Relaxed point defects in Co3Ni4 (I4/mmm)

Each is one defect in a periodic cell, named by the atoms that it adds and removes. Nearby atoms may have rearranged, and its site needn't be the most stable one. Unless it was free, the lattice is the bulk crystal's, which may come from another functional.

One Ni vacancy (Co45Ni59, net moment 122.9 μB), relaxed in r2SCAN:
104
Lattice="-9.8366 -2.4592 0 -2.4592 -9.8366 0 6.1479 -6.1479 12.2564" pbc="T T T"
Co -9.843 -9.843 0.009
Co -7.374 -9.834 0.003
Co -4.914 -9.837 0.006
Co -2.459 -9.836 0.023
Co -9.835 -7.375 0.004
Co -7.376 -7.377 0.003
Co -4.911 -7.385 0.009
Co -2.459 -7.382 0.006
Co -9.838 -4.914 0.007
Co -7.385 -4.911 0.011
Co -4.919 -4.919 0.003
Co -2.462 -4.922 0.003
Co -7.382 -2.458 0.007
Co -4.921 -2.461 0.004
Co -2.453 -2.453 0.009
Ni -8.611 -11.065 1.749
Ni -6.143 -11.066 1.749
Ni -8.606 -8.606 1.747
Ni -6.142 -8.608 1.75
Ni -3.687 -6.154 1.75
Ni -1.229 -6.153 1.749
Ni -8.609 -6.142 1.75
Ni -6.148 -6.148 1.75
Ni -6.154 -3.687 1.75
Ni -3.69 -3.689 1.747
Ni -1.231 -3.684 1.749
Ni -3.68 -11.057 1.773
Ni -3.677 -8.619 1.773
Ni -1.239 -8.616 1.773
Ni -8.62 -3.676 1.774
Ni -9.853 -12.294 3.511
Ni -7.384 -12.297 3.511
Ni -4.918 -12.296 3.516
Ni -7.371 -9.836 3.511
Ni -4.901 -9.839 3.511
Ni -7.375 -7.375 3.51
Ni -4.91 -7.386 3.514
Ni -2.457 -7.394 3.511
Ni 0 -7.377 3.516
Ni -7.386 -4.91 3.514
Ni -4.921 -4.921 3.51
Ni -2.46 -4.925 3.511
Ni 0.001 -4.912 3.511
Ni -0.002 -2.443 3.511
Co -3.669 -11.048 5.223
Co -1.25 -11.045 5.222
Co -3.666 -8.629 5.223
Co -1.248 -8.627 5.223
Co -8.609 -13.525 5.256
Co -6.151 -13.53 5.254
Co -8.604 -11.067 5.257
Co -6.151 -11.068 5.257
Co -6.145 -8.609 5.256
Co -3.687 -6.151 5.256
Co -6.148 -6.148 5.25
Co -1.228 -6.145 5.257
Co 1.234 -6.144 5.254
Co -1.229 -3.691 5.257
Co 1.23 -3.686 5.256
Co -7.379 -14.756 6.996
Co -4.92 -14.756 6.997
Co -7.381 -12.297 6.998
Co -4.913 -12.289 6.985
Co -2.46 -12.291 6.996
Co -0.008 -12.288 6.988
Co -4.915 -9.837 6.995
Co -2.46 -9.836 6.998
Co -0.005 -9.836 6.996
Co -4.911 -7.384 6.984
Co -2.459 -7.381 6.995
Co -0.006 -7.383 6.985
Co 2.46 -7.376 6.997
Co 0.001 -4.915 6.998
Co 2.46 -4.916 6.996
Ni -6.148 -15.987 8.739
Ni -6.148 -13.525 8.742
Ni -3.69 -13.523 8.741
Ni -1.228 -13.522 8.742
Ni 1.23 -13.526 8.738
Ni -6.146 -11.067 8.74
Ni -3.689 -11.066 8.743
Ni -1.232 -11.064 8.745
Ni 1.226 -11.067 8.742
Ni -3.688 -8.608 8.742
Ni -1.23 -8.607 8.743
Ni 1.227 -8.606 8.741
Ni -1.229 -6.15 8.74
Ni 1.229 -6.148 8.742
Ni 3.692 -6.148 8.739
Ni -4.918 -14.757 10.512
Ni -2.459 -14.755 10.512
Ni 0.004 -14.755 10.511
Ni 2.463 -14.758 10.51
Ni -4.919 -12.294 10.513
Ni -2.459 -12.293 10.514
Ni 0 -12.296 10.515
Ni 2.459 -12.299 10.511
Ni -4.916 -9.835 10.512
Ni -2.462 -9.834 10.513
Ni -0.003 -9.837 10.514
Ni 2.46 -9.836 10.512
Ni -2.461 -7.38 10.512
Ni -0.001 -7.377 10.513
Ni 2.461 -7.378 10.512
